Relaxed structures from a DFT study of S substituting for Si at the coincidence interface of B20 CoSi(001) with Ta-terminated WC-type TaN(0001)

They can include metastable forms and reference structures, such as a clean host or a free molecule. Learned potentials proposed many of the starting structures, and made any amorphous part.

A periodic cell (Co80N63SSi79Ta84), relaxed in r2SCAN with the first 74 atoms held:
307
Lattice="8.7644 0 0 -4.3822 17.5288 0 -0.3116 -1.0505 22.454" pbc="T T T"
Co 3.882 3.992 0.503
Co -0.502 4.121 0.508
Co 3.947 8.681 0.545
Co -0.561 8.758 0.528
Si 7.466 1.862 0.631
Si 3.067 6.29 0.577
Si -1.336 6.476 0.585
Si 2.982 1.716 0.663
Si 3.086 10.933 0.671
Si -1.466 11.014 0.71
Co -0.606 13.179 0.732
Co -0.593 17.106 0.742
Co 4.016 17.264 0.721
Co 4.055 13.082 0.756
Si 3.081 15.164 0.82
Si 1.692 13.062 0.906
Si -1.637 15.138 0.925
Si 1.684 17.248 0.906
Si 1.688 8.6 0.998
Si 1.69 4.043 1.128
Si 6.053 4.155 1.085
Co 0.833 6.434 1.306
Co 5.19 6.435 1.349
Si 6.054 8.641 1.275
Co 0.816 10.894 1.315
Co 5.2 1.917 1.366
Co 0.803 1.946 1.489
Co 0.853 15.151 1.524
Si -2.711 17.23 1.525
Co 5.17 10.843 1.577
Si -2.705 12.961 1.594
Co -3.662 15.147 1.78
N -0.018 4.941 19.437
N -0.019 -0.039 19.543
N 2.909 -0.026 19.532
N 5.828 0.007 19.532
N 7.292 2.448 19.5
N 1.429 2.474 19.473
N 4.379 2.505 19.486
N 2.913 4.954 19.464
N 5.825 4.983 19.461
N -1.473 7.415 19.494
N 1.437 7.44 19.463
N 4.38 7.473 19.518
N 0.001 9.927 19.483
N 2.921 9.933 19.542
N -2.922 9.959 19.544
N -1.463 12.439 19.6
N 1.44 12.474 19.552
N 4.381 12.469 19.633
N -2.93 14.991 19.624
N 0.008 15.025 19.561
N 2.909 14.967 19.618
Ta -1.467 4.138 20.834
Ta 2.89 1.722 20.862
Ta 2.886 6.648 20.875
Ta -1.422 9.074 20.869
Ta 4.372 -0.806 21.004
Ta 7.263 -0.847 20.96
Ta 0.023 1.628 21.005
Ta 5.803 1.726 21.044
Ta 1.437 4.118 21.017
Ta 4.364 4.226 20.956
Ta 0.008 6.552 20.969
Ta 5.821 6.644 21.05
Ta 1.441 9.048 21.025
Ta 4.381 9.159 21.033
Ta 0.008 11.543 21.02
Ta 2.894 11.606 20.99
Ta -1.439 14.159 20.99
Ta 1.46 -0.855 21.132
Ta 1.414 14.095 21.057
Ta -2.907 11.592 21.153
Ta 4.412 14.145 21.185
Co -1.41 5.438 2.617
Co 2.985 5.4 2.65
Co 7.333 0.987 2.727
Si 3.872 3.235 2.724
Si -0.535 3.273 2.722
Si -0.507 7.727 2.71
Si 3.843 7.704 2.717
Co 2.936 9.84 2.705
Co -1.4 9.887 2.749
Co 3.015 1.008 2.817
Si -0.477 12.101 2.869
Si 3.815 12.079 2.912
Co 2.931 14.16 2.883
Si -0.493 16.385 2.942
Co -1.395 14.207 2.982
Si 3.789 16.432 2.964
Co 6.105 3.202 3.544
Si 0.839 5.483 3.456
Si 5.226 5.47 3.467
Si 0.826 9.895 3.532
Si 5.235 1.04 3.572
Si 0.82 1.071 3.63
Co 1.73 3.219 3.597
Co 1.711 7.644 3.586
Co 6.094 7.631 3.593
Si 5.214 9.876 3.625
Si 0.839 14.22 3.71
Co -2.664 12.005 3.787
Co 1.696 12 3.78
Si -3.566 14.23 3.823
Co 1.704 16.345 3.802
Co -2.665 16.365 3.825
Co -0.488 4.16 4.82
Co 3.921 4.16 4.836
Si -1.348 6.309 4.864
Si 3.022 6.307 4.871
Co 3.888 8.546 4.891
Co -0.5 8.557 4.883
Co 3.914 -0.229 5.037
Co 8.271 -0.229 5.039
Si 3.02 1.901 4.963
Si 7.4 1.9 4.951
Si 3.01 10.675 5.037
Si -1.349 10.684 5.052
Co -0.485 12.911 5.085
Co 3.881 12.901 5.082
Si 3.009 15.048 5.148
Si -1.357 15.06 5.162
Si 6.071 4.057 5.638
Si 1.632 4.125 5.683
Co 0.746 6.361 5.745
Si 1.631 8.504 5.745
Co 5.192 1.946 5.814
Co 0.764 1.968 5.814
Co 5.167 6.337 5.811
Si 6.042 8.501 5.766
Si 1.627 -0.272 5.899
Co 0.761 10.719 5.914
Co 5.149 10.727 5.921
Si 1.649 12.852 5.941
Si 1.656 17.233 5.899
Si -2.73 12.859 5.953
Co -3.619 15.114 6.022
Co 0.782 15.096 6.002
Si 3.816 3.255 7.004
Co -1.449 5.406 6.988
Co 2.93 5.445 6.966
Co 2.952 1.061 7.126
Co 7.357 1.06 7.129
Si 3.802 7.714 7.086
Si -0.543 3.286 7.151
Si -0.553 7.652 7.176
Co -1.429 9.777 7.176
Co 2.931 9.803 7.153
Si -0.545 12.023 7.332
Si 3.835 12.028 7.344
Co -1.435 14.186 7.296
Co 2.954 14.18 7.284
Si -0.538 16.437 7.289
Si 3.838 16.456 7.369
S 5.37 5.546 7.828
Co 1.682 3.279 7.884
Si 0.773 5.457 7.877
Co 1.645 7.596 7.947
Si 5.237 1.141 7.985
Si 0.771 1.161 8.025
Co 6.145 3.227 7.969
Co 6.092 7.565 7.996
Si 0.786 9.809 8.038
Si 5.22 9.849 8.03
Si 0.829 14.242 8.141
Co -2.694 16.451 8.15
Co 1.686 11.943 8.166
Co -2.672 11.973 8.199
Si -3.584 14.267 8.156
Co 1.731 16.399 8.181
Co 4.034 4.284 8.962
Co 3.889 -0.109 9.332
Si 3.021 2.039 9.288
Co -0.538 4.217 9.339
Si 3.002 6.325 9.255
Co 3.901 8.517 9.251
Co -0.519 8.469 9.413
Co -0.509 12.959 9.489
Co 3.853 12.953 9.52
Co 8.247 -0.066 9.553
Si -1.376 15.188 9.609
Si 3.004 10.601 9.651
Si -1.364 10.689 9.744
Si 2.99 15.12 9.847
Si 7.386 2.105 9.935
Si 2.01 4.229 9.922
Co 5.034 2.155 10.101
Co 0.925 2.256 10.139
Si 6.017 4.229 10.072
Co 0.921 6.193 10.076
Si -1.352 6.296 10.051
Co 5.052 6.33 10.05
Si 1.745 8.314 10.105
Si 5.989 8.409 10.145
Si 5.979 -0.049 10.201
Si 1.735 0.061 10.168
Co 0.817 10.508 10.297
Co 5.187 10.645 10.292
Si 1.618 12.799 10.252
Si -2.746 12.985 10.251
Co 0.737 15.201 10.312
Co -3.533 15.28 10.331
Ta 2.908 1.601 12.15
Ta 4.352 4.156 12.117
Ta 2.913 6.661 12.133
Ta 4.342 9.156 12.249
Ta -1.438 9.251 12.223
Ta -1.451 14.177 12.245
Ta -0.01 1.533 12.275
Ta 5.858 1.608 12.32
Ta 1.424 4.15 12.293
Ta 7.346 4.072 12.257
Ta -0.006 6.692 12.302
Ta 5.87 6.661 12.298
Ta 2.932 11.646 12.256
Ta 0.003 11.757 12.315
Ta 4.36 14.084 12.332
Ta 2.933 16.578 12.276
Ta -0.007 16.69 12.28
Ta 1.474 9.245 12.404
Ta -2.932 11.668 12.444
Ta 1.486 14.181 12.417
Ta -2.963 16.599 12.438
N 1.453 2.431 13.697
N 4.371 2.464 13.671
N -0.018 5.006 13.736
N 2.919 4.982 13.662
N 5.84 4.956 13.676
N -1.465 7.521 13.737
N 1.464 7.492 13.736
N 4.382 7.484 13.718
N -0.008 -0.084 13.822
N 5.834 -0.072 13.765
N 2.911 -0.046 13.764
N 7.315 2.453 13.753
N -0.015 10.028 13.777
N 2.939 9.997 13.788
N 5.837 9.972 13.769
N -1.461 12.511 13.818
N 1.456 12.479 13.811
N -2.927 14.939 13.811
N -0.01 14.998 13.781
N 2.936 14.964 13.837
N 4.387 12.467 13.85
Ta 2.915 1.629 15.141
Ta 1.454 4.132 15.14
Ta 4.375 4.133 15.108
Ta 7.296 4.132 15.149
Ta 2.92 6.641 15.129
Ta -0.006 1.621 15.184
Ta 5.834 1.624 15.176
Ta 5.836 6.641 15.157
Ta -0.006 6.651 15.166
Ta 1.459 9.149 15.21
Ta 4.382 9.142 15.191
Ta -1.466 9.152 15.182
Ta -0.005 11.658 15.231
Ta 2.92 11.65 15.232
Ta -1.462 14.153 15.235
Ta -2.925 16.642 15.247
Ta 2.914 16.646 15.223
Ta -0.008 16.655 15.205
Ta -2.922 11.649 15.263
Ta 1.457 14.149 15.257
Ta 4.38 14.142 15.265
N 2.914 -0.041 16.649
N 1.453 2.463 16.602
N 4.372 2.468 16.594
N 7.294 2.455 16.613
N -0.004 4.964 16.592
N 2.915 4.965 16.575
N 5.828 4.967 16.584
N -1.472 7.467 16.611
N 1.458 7.468 16.609
N 4.376 7.47 16.61
N -0.005 9.976 16.647
N -0.009 -0.049 16.668
N 5.834 -0.04 16.652
N 2.923 9.976 16.658
N 5.835 9.973 16.661
N -1.467 12.483 16.697
N 1.459 12.479 16.688
N 4.378 12.479 16.712
N -2.928 14.976 16.709
N -0.008 14.987 16.685
N 2.92 14.978 16.703
Ta 2.911 1.633 18.045
Ta -1.476 4.129 18.023
Ta 1.45 4.132 18.043
Ta 4.371 4.139 18.032
Ta -0.01 6.624 18.046
Ta 2.914 6.629 18.033
Ta -0.014 1.624 18.076
Ta 5.83 1.635 18.078
Ta 5.83 6.633 18.063
Ta -1.47 9.127 18.066
Ta 1.458 9.131 18.087
Ta 4.379 9.136 18.101
Ta -0.005 11.638 18.12
Ta 2.919 11.638 18.131
Ta -1.465 14.148 18.148
Ta 1.454 14.149 18.145
Ta -2.932 16.653 18.145
Ta -0.009 16.666 18.109
Ta 2.911 16.653 18.117
Ta -2.927 11.641 18.164
Ta 4.377 14.144 18.187

A slab (Co80N63SSi79Ta84, net moment 0.9 μB), relaxed in r2SCAN with the first 74 atoms held:
307
Lattice="8.7644 0 0 -4.3822 17.5288 0 0 0 33.45" pbc="T T F"
N 7.292 2.448 13.733
N 1.429 2.474 13.706
N 4.379 2.505 13.719
N -0.018 4.941 13.67
N 2.913 4.954 13.697
N 5.825 4.983 13.695
N -1.473 7.415 13.727
N 1.437 7.44 13.696
N 0.001 9.927 13.716
N 5.828 0.007 13.765
N 4.38 7.473 13.751
N 2.921 9.933 13.775
N 5.842 9.959 13.778
N -1.463 12.439 13.833
N 1.44 12.474 13.785
N 0.008 15.025 13.794
N -1.473 17.503 13.765
N 4.363 17.49 13.776
N 4.381 12.469 13.867
N -2.93 14.991 13.857
N 2.909 14.967 13.851
Ta 2.89 1.722 15.095
Ta 7.297 4.138 15.067
Ta 2.886 6.648 15.109
Ta -1.422 9.074 15.103
Ta 0.023 1.628 15.238
Ta 1.437 4.118 15.25
Ta 4.364 4.226 15.189
Ta 0.008 6.552 15.202
Ta 2.894 11.606 15.223
Ta -1.439 14.159 15.224
Ta -0.01 16.723 15.237
Ta 2.881 16.682 15.194
Ta 5.803 1.726 15.277
Ta 5.821 6.644 15.283
Ta 1.441 9.048 15.258
Ta 4.381 9.159 15.267
Ta 0.008 11.543 15.253
Ta 1.414 14.095 15.29
Ta 5.857 11.592 15.386
Ta 4.412 14.145 15.418
Ta -2.922 16.674 15.365
Co 3.571 2.941 17.19
Co 7.95 3.071 17.195
Co 3.635 7.631 17.232
Co -0.873 7.708 17.216
Si 7.155 0.812 17.318
Si 2.756 5.24 17.264
Si 7.116 5.425 17.272
Si 2.671 0.666 17.35
Si 2.774 9.882 17.358
Si -1.777 9.964 17.398
Co 3.743 12.031 17.443
Co -0.918 12.128 17.419
Co -0.904 16.055 17.429
Co 3.705 16.214 17.409
Si 2.769 14.113 17.507
Si 1.381 12.011 17.594
Si -1.949 14.087 17.613
Si 1.373 16.198 17.593
Si 1.377 7.549 17.685
Si 1.378 2.992 17.815
Si 5.741 3.105 17.772
Co 0.522 5.383 17.993
Co 4.878 5.384 18.036
Si 5.742 7.591 17.963
Co 0.504 9.844 18.002
Co 4.888 0.867 18.053
Co 0.491 0.895 18.177
Co 0.541 14.1 18.211
Si -3.023 16.18 18.212
Co 4.858 9.792 18.264
Si 5.747 11.91 18.281
Co 4.791 14.097 18.467
S 2.908 4.953 4.727
Ta -0.015 1.595 6.53
Ta 2.911 1.575 6.528
Ta 5.837 1.595 6.529
Ta 1.408 4.09 6.477
Ta 4.413 4.091 6.477
Ta 7.293 4.107 6.511
Ta -0.033 6.649 6.508
Ta 5.855 6.649 6.511
Ta 2.912 6.692 6.482
Ta -1.471 9.159 6.526
Ta 1.453 9.165 6.532
Ta 4.372 9.165 6.537
Ta -0.008 11.657 6.554
Ta 2.914 11.659 6.561
Ta 5.831 11.656 6.56
Ta -1.471 14.14 6.569
Ta 1.452 14.142 6.567
Ta 4.373 14.141 6.574
Ta -2.934 16.629 6.555
Ta -0.008 16.63 6.551
Ta 2.912 16.627 6.551
N 2.911 4.962 7.922
N 1.446 2.438 7.985
N 4.375 2.439 7.985
N 7.293 2.442 7.99
N -0.016 4.96 7.969
N 5.837 4.961 7.971
N -1.471 7.47 7.978
N 1.446 7.482 7.979
N 4.377 7.483 7.983
N -0.012 9.984 8.01
N 2.914 9.986 8.016
N 5.835 9.986 8.016
N -1.471 12.479 8.039
N 1.452 12.48 8.039
N 4.374 12.481 8.046
N -2.932 14.971 8.045
N -0.01 14.971 8.039
N 2.914 14.97 8.042
N -1.472 17.472 8.014
N 1.452 17.465 8.018
N 4.372 17.464 8.02
Ta -0.011 1.616 9.415
Ta 2.91 1.62 9.407
Ta 5.832 1.617 9.414
Ta 1.45 4.126 9.375
Ta 4.37 4.127 9.375
Ta 7.293 4.123 9.389
Ta -0.008 6.633 9.387
Ta 2.912 6.636 9.379
Ta 5.83 6.635 9.392
Ta -1.47 9.143 9.416
Ta 1.453 9.143 9.418
Ta 4.373 9.145 9.425
Ta -0.009 11.646 9.448
Ta -0.01 16.643 9.443
Ta 2.912 16.64 9.447
Ta 2.914 11.647 9.456
Ta 5.834 11.647 9.46
Ta -1.471 14.144 9.467
Ta 1.452 14.144 9.463
Ta 4.374 14.143 9.476
Ta -2.932 16.641 9.451
N 1.446 2.459 10.847
N 4.373 2.46 10.848
N -0.006 4.959 10.827
N 2.908 4.961 10.823
N 5.827 4.966 10.831
N -1.474 7.461 10.845
N 1.45 7.467 10.842
N 7.291 2.448 10.852
N 4.375 7.47 10.851
N -0.005 9.97 10.874
N 2.915 9.972 10.887
N 5.832 9.977 10.889
N -1.473 12.475 10.92
N 1.453 12.477 10.911
N 4.378 12.478 10.932
N -2.933 14.976 10.932
N -0.009 14.978 10.915
N 2.916 14.971 10.925
N -1.475 17.476 10.886
N 1.45 17.482 10.887
N 4.375 17.474 10.894
Ta -0.015 1.62 12.311
Ta 2.909 1.628 12.287
Ta 5.829 1.631 12.316
Ta 1.448 4.129 12.28
Ta 4.37 4.137 12.275
Ta 7.288 4.126 12.26
Ta -0.012 6.623 12.278
Ta 2.912 6.63 12.27
Ta 5.829 6.634 12.3
Ta -1.472 9.127 12.297
Ta 1.456 9.13 12.315
Ta 4.376 9.137 12.333
Ta -0.007 11.636 12.346
Ta 2.91 16.648 12.347
Ta -0.01 16.66 12.342
Ta 2.917 11.637 12.358
Ta 5.835 11.64 12.388
Ta -1.467 14.144 12.377
Ta 1.453 14.145 12.372
Ta 4.375 14.142 12.412
Ta -2.934 16.648 12.372
Co 2.652 4.354 19.349
Co 7.028 4.38 19.321
Si 3.551 2.197 19.439
Si 7.912 2.228 19.436
Si 3.533 6.637 19.417
Si -0.824 6.656 19.401
Co -1.703 8.825 19.431
Co 2.613 8.777 19.384
Co 2.619 17.49 19.428
Si -0.799 11.048 19.537
Co -1.685 17.505 19.517
Si 3.517 11.028 19.579
Co 2.609 13.116 19.559
Si -0.812 15.352 19.623
Si 3.488 15.408 19.642
Co -1.704 13.164 19.659
Si 0.515 4.418 20.179
Si 4.902 4.428 20.194
Si 0.512 8.821 20.218
Si 0.511 0.045 20.334
Si 4.908 0.027 20.291
Co 1.407 2.173 20.333
Co 5.783 2.168 20.297
Co 1.399 6.55 20.296
Co 5.795 6.569 20.284
Si 4.91 8.81 20.309
Co 1.401 10.925 20.43
Si 0.521 13.18 20.375
Co 5.797 10.947 20.452
Si 4.9 13.182 20.492
Co -2.976 15.337 20.507
Co 1.392 15.306 20.481
Co 3.604 3.117 21.576
Co 7.97 3.123 21.572
Si 2.709 5.237 21.625
Si 7.099 5.248 21.614
Co -0.774 7.481 21.581
Co 3.59 7.474 21.588
Si 2.716 0.883 21.706
Si 7.077 0.886 21.69
Si -1.644 9.619 21.702
Si 2.713 9.597 21.708
Co -0.768 11.861 21.732
Co 3.563 11.852 21.725
Co -0.773 16.27 21.727
Co 3.572 16.288 21.72
Si -1.659 14.02 21.818
Si 2.706 14.009 21.798
Si 1.336 3.059 22.47
Si 5.721 3.061 22.454
Co 0.465 5.285 22.514
Co 4.85 5.296 22.503
Si 1.35 7.42 22.464
Si 5.736 7.419 22.463
Co 0.456 0.921 22.572
Co 4.853 0.926 22.567
Co 0.474 9.659 22.572
Co 4.856 9.659 22.581
Si 1.346 11.799 22.581
Si 5.734 11.802 22.585
Si -3.051 16.215 22.579
Si 1.337 16.216 22.577
Co 0.478 14.056 22.668
Co 4.845 14.051 22.662
Co 2.656 4.363 23.783
Co 7.035 4.368 23.766
Co -1.718 8.72 23.816
Co 2.654 8.726 23.836
Co 2.663 0 23.861
Co 7.037 0.001 23.866
Si 7.926 2.249 23.894
Si 3.542 2.255 23.902
Si -0.825 6.587 23.878
Si 3.552 6.597 23.877
Co -1.724 13.122 23.922
Co 2.642 13.123 23.918
Si -0.826 10.97 23.957
Si 3.547 10.964 23.963
Si -0.842 15.38 23.975
Si 3.539 15.38 23.976
Si 0.518 0.049 24.72
Si 4.904 0.068 24.75
Co 1.405 2.197 24.742
Co 5.781 2.211 24.695
Si 4.914 4.426 24.681
Co 1.411 6.571 24.702
Co 5.805 6.572 24.703
Si 0.538 8.796 24.721
Si 4.931 8.797 24.72
Si 0.578 4.382 24.75
Co 5.807 10.938 24.768
Co 1.411 10.951 24.785
Si 0.528 13.186 24.802
Si 4.909 13.178 24.789
Co 1.415 15.345 24.788
Co -2.976 15.352 24.788
Co 7.891 3.137 25.951
Co 3.562 3.182 26.012
Co -0.812 7.494 25.991
Co 3.575 7.516 25.982
Co -0.831 11.874 26.065
Co 3.551 11.878 26.061
Co -0.834 16.286 26.056
Co 3.541 16.301 26.059
Si 2.697 0.915 26.215
Si 2.711 5.331 26.214
Si 7.067 5.255 26.233
Si 7.045 0.94 26.28
Si -1.695 9.63 26.3
Si 2.689 9.64 26.295
Si -1.705 14.038 26.334
Si 2.671 14.038 26.342
Co 0.488 1.003 26.803
Co 0.507 5.338 26.845
Co 4.885 5.343 26.816
Co 4.866 0.979 26.864
Si 5.706 3.147 26.878
Si 1.345 7.511 26.887
Si 5.713 7.493 26.886
Co 0.495 9.696 26.864
Co 4.883 9.69 26.87
Si 1.319 11.888 26.942
Si 5.69 11.873 26.939
Co 0.484 14.104 26.914
Co 4.867 14.101 26.9
Si -3.076 16.285 26.925
Si 1.305 16.293 26.939

A slab (Co80N63SSi79Ta84, net moment 1.1 μB), relaxed in r2SCAN with the first 74 atoms held:
307
Lattice="8.7644 0 0 -4.3822 17.5288 0 0 0 33.45" pbc="T T F"
N 7.292 2.448 13.733
N 1.429 2.474 13.706
N 4.379 2.505 13.719
N -0.018 4.941 13.67
N 2.913 4.954 13.697
N 5.825 4.983 13.695
N -1.473 7.415 13.727
N 1.437 7.44 13.696
N 0.001 9.927 13.716
N 5.828 0.007 13.765
N 4.38 7.473 13.751
N 2.921 9.933 13.775
N 5.842 9.959 13.778
N -1.463 12.439 13.833
N 1.44 12.474 13.785
N 0.008 15.025 13.794
N -1.473 17.503 13.765
N 4.363 17.49 13.776
N 4.381 12.469 13.867
N -2.93 14.991 13.857
N 2.909 14.967 13.851
Ta 2.89 1.722 15.095
Ta 7.297 4.138 15.067
Ta 2.886 6.648 15.109
Ta -1.422 9.074 15.103
Ta 0.023 1.628 15.238
Ta 1.437 4.118 15.25
Ta 4.364 4.226 15.189
Ta 0.008 6.552 15.202
Ta 2.894 11.606 15.223
Ta -1.439 14.159 15.224
Ta -0.01 16.723 15.237
Ta 2.881 16.682 15.194
Ta 5.803 1.726 15.277
Ta 5.821 6.644 15.283
Ta 1.441 9.048 15.258
Ta 4.381 9.159 15.267
Ta 0.008 11.543 15.253
Ta 1.414 14.095 15.29
Ta 5.857 11.592 15.386
Ta 4.412 14.145 15.418
Ta -2.922 16.674 15.365
Co 3.571 2.941 17.19
Co 7.95 3.071 17.195
Co 3.635 7.631 17.232
Co -0.873 7.708 17.216
Si 7.155 0.812 17.318
Si 2.756 5.24 17.264
Si 7.116 5.425 17.272
Si 2.671 0.666 17.35
Si 2.774 9.882 17.358
Si -1.777 9.964 17.398
Co 3.743 12.031 17.443
Co -0.918 12.128 17.419
Co -0.904 16.055 17.429
Co 3.705 16.214 17.409
Si 2.769 14.113 17.507
Si 1.381 12.011 17.594
Si -1.949 14.087 17.613
Si 1.373 16.198 17.593
Si 1.377 7.549 17.685
Si 1.378 2.992 17.815
Si 5.741 3.105 17.772
Co 0.522 5.383 17.993
Co 4.878 5.384 18.036
Si 5.742 7.591 17.963
Co 0.504 9.844 18.002
Co 4.888 0.867 18.053
Co 0.491 0.895 18.177
Co 0.541 14.1 18.211
Si -3.023 16.18 18.212
Co 4.858 9.792 18.264
Si 5.747 11.91 18.281
Co 4.791 14.097 18.467
Ta -0.011 1.605 6.521
Ta 2.911 1.606 6.519
Ta 5.832 1.606 6.52
Ta 1.45 4.12 6.5
Ta 4.372 4.12 6.501
Ta 7.293 4.12 6.5
Ta -0.01 6.638 6.503
Ta 2.912 6.638 6.505
Ta 5.832 6.639 6.506
Ta 1.452 9.15 6.526
Ta -1.471 9.15 6.527
Ta 4.373 9.15 6.531
Ta -0.01 16.633 6.549
Ta 5.833 11.65 6.559
Ta -0.009 11.65 6.553
Ta 2.914 11.65 6.557
Ta -1.471 14.141 6.567
Ta 1.452 14.141 6.565
Ta 4.373 14.141 6.571
Ta -2.932 16.632 6.553
Ta 2.912 16.632 6.551
N 1.449 2.449 7.983
N 4.372 2.449 7.983
N 7.293 2.448 7.983
N -0.011 4.961 7.968
N 2.911 4.962 7.969
N 5.832 4.963 7.97
N -1.471 7.473 7.981
N 1.451 7.473 7.98
N 4.373 7.474 7.984
N -0.009 9.979 8.008
N 2.914 9.98 8.012
N 5.833 9.98 8.014
N -1.471 12.477 8.037
N 1.453 12.477 8.035
N 4.374 12.478 8.041
N -2.932 14.971 8.042
N -0.01 14.971 8.037
N 2.914 14.971 8.04
N -1.472 17.47 8.013
N 1.451 17.47 8.013
N 4.372 17.469 8.015
Ta -0.011 1.618 9.41
Ta 2.91 1.619 9.406
Ta 5.832 1.619 9.409
Ta 1.45 4.126 9.386
Ta 4.371 4.127 9.386
Ta 7.293 4.126 9.384
Ta -0.01 6.635 9.389
Ta 2.912 6.636 9.391
Ta 5.832 6.636 9.394
Ta -1.47 9.142 9.415
Ta 1.452 9.142 9.416
Ta 4.373 9.143 9.423
Ta -0.009 11.644 9.446
Ta -2.932 16.642 9.449
Ta -0.01 16.644 9.441
Ta 2.912 16.643 9.445
Ta 2.914 11.645 9.453
Ta 5.834 11.645 9.458
Ta -1.471 14.144 9.464
Ta 1.452 14.144 9.46
Ta 4.374 14.143 9.473
N 7.291 2.449 10.849
N 1.445 2.458 10.848
N 4.374 2.459 10.848
N -0.008 4.959 10.83
N 2.909 4.96 10.833
N 5.829 4.967 10.833
N -1.474 7.462 10.847
N 1.449 7.468 10.844
N 4.375 7.471 10.854
N -0.005 9.97 10.874
N 2.915 9.971 10.885
N 5.831 9.977 10.888
N -1.473 12.474 10.918
N 1.453 12.477 10.909
N 4.378 12.478 10.93
N -2.933 14.976 10.931
N -0.009 14.978 10.913
N 2.916 14.972 10.923
N -1.475 17.476 10.885
N 1.45 17.483 10.885
N 4.374 17.475 10.892
Ta -0.015 1.62 12.31
Ta 2.909 1.627 12.287
Ta 5.83 1.63 12.315
Ta 1.448 4.129 12.283
Ta 4.371 4.137 12.278
Ta 7.288 4.126 12.259
Ta -0.012 6.624 12.279
Ta 2.912 6.63 12.274
Ta 5.829 6.634 12.3
Ta -1.472 9.128 12.297
Ta 1.456 9.131 12.315
Ta 4.377 9.137 12.333
Ta -0.007 11.636 12.345
Ta 2.91 16.648 12.345
Ta -0.01 16.66 12.341
Ta 2.917 11.637 12.357
Ta 5.835 11.64 12.387
Ta -1.467 14.144 12.375
Ta 1.453 14.145 12.37
Ta 4.375 14.142 12.411
Ta -2.934 16.648 12.371
Co 2.655 4.356 19.344
Co 7.03 4.38 19.319
Si 3.552 2.196 19.435
Si 7.913 2.225 19.43
Si 3.535 6.641 19.412
Si -0.825 6.658 19.396
Co -1.702 8.828 19.431
Co 2.614 8.781 19.383
Co 2.621 17.483 19.429
Si -0.798 11.051 19.538
Co -1.684 17.499 19.517
Si 3.518 11.031 19.579
Co 2.607 13.12 19.565
Si -0.812 15.351 19.627
Si 3.489 15.404 19.649
Co -1.704 13.166 19.665
Si 0.516 4.417 20.169
Si 4.903 4.427 20.187
Si 0.513 8.827 20.214
Si 0.509 0.04 20.34
Si 4.909 0.024 20.288
Co 1.409 2.173 20.32
Co 5.788 2.166 20.285
Co 1.399 6.555 20.287
Co 5.795 6.572 20.278
Si 4.91 8.813 20.306
Co 1.4 10.93 20.434
Si 0.52 13.186 20.387
Co 5.795 10.951 20.454
Si 4.902 13.188 20.499
Co -2.974 15.337 20.515
Co 1.39 15.304 20.495
Co 3.6 3.115 21.569
Co 7.962 3.119 21.558
Si 2.716 5.241 21.61
Si 7.097 5.249 21.603
Co -0.772 7.484 21.574
Co 3.589 7.477 21.581
Si 2.709 0.878 21.697
Si 7.08 0.878 21.685
Si -1.643 9.622 21.699
Si 2.714 9.6 21.706
Co -0.767 11.857 21.734
Co 3.566 11.852 21.726
Co -0.766 16.269 21.739
Co 3.564 16.277 21.732
Si -1.653 14.023 21.829
Si 2.708 14.008 21.814
Si 1.337 3.065 22.438
Si 5.727 3.069 22.433
Co 4.856 0.934 22.545
Co 0.471 5.299 22.479
Co 4.855 5.295 22.488
Si 1.355 7.429 22.454
Si 5.734 7.42 22.456
Co 0.458 0.921 22.569
Co 0.476 9.664 22.57
Co 4.858 9.659 22.581
Si 1.351 11.81 22.582
Si 5.737 11.804 22.591
Si -3.059 16.214 22.591
Si 1.343 16.214 22.606
Co 0.485 14.077 22.687
Co 4.842 14.055 22.678
Co 2.654 4.37 23.769
Co 7.038 4.375 23.766
Co -1.724 8.72 23.809
Co 2.656 8.725 23.835
Co 2.653 0.008 23.855
Co 7.031 0.012 23.885
Si 3.535 2.252 23.858
Si 7.925 2.256 23.869
Si -0.827 6.596 23.863
Si 3.552 6.597 23.862
Co -1.723 13.128 23.933
Co 2.658 13.121 23.938
Si -0.828 10.966 23.956
Si 3.545 10.957 23.955
Si -0.848 15.385 23.992
Si 3.53 15.392 24.01
Si 4.879 0.089 24.686
Co 1.41 2.216 24.698
Co 5.783 2.223 24.696
Si 0.537 4.444 24.659
Si 4.913 4.437 24.665
Co 1.418 6.57 24.687
Co 5.8 6.569 24.691
Si 0.538 8.788 24.714
Si 4.924 8.785 24.722
Si 0.514 0.058 24.757
Co 1.407 10.941 24.779
Co 5.808 10.921 24.771
Si 0.532 13.178 24.795
Si 4.911 13.177 24.802
Co -2.981 15.373 24.808
Co 1.403 15.391 24.938
Co 3.562 3.137 25.965
Co 7.951 3.18 25.962
Co -0.823 7.495 25.978
Co 3.564 7.485 25.981
Co 3.572 11.824 26.058
Co -0.826 11.862 26.066
Co -0.819 16.307 26.077
Co 3.518 16.3 26.124
Si 7.116 1.023 26.189
Si 2.681 5.274 26.241
Si 2.67 0.942 26.262
Si 7.061 5.29 26.253
Si -1.701 9.617 26.312
Si 2.684 9.608 26.293
Si 2.7 13.919 26.296
Si -1.729 14.004 26.291
Co 4.899 0.944 26.827
Co 0.497 5.336 26.805
Co 4.874 5.322 26.808
Co 0.498 0.996 26.858
Si 5.702 3.144 26.858
Si 1.329 3.155 26.859
Si 1.326 7.477 26.871
Si 5.704 7.47 26.882
Co 0.493 9.673 26.866
Co 4.88 9.663 26.881
Si 1.323 11.835 26.949
Si 5.7 11.841 26.946
Co 0.464 14.048 26.917
Co 4.87 14.084 26.925
Si -3.079 16.301 26.961
S 1.092 16.218 27.145
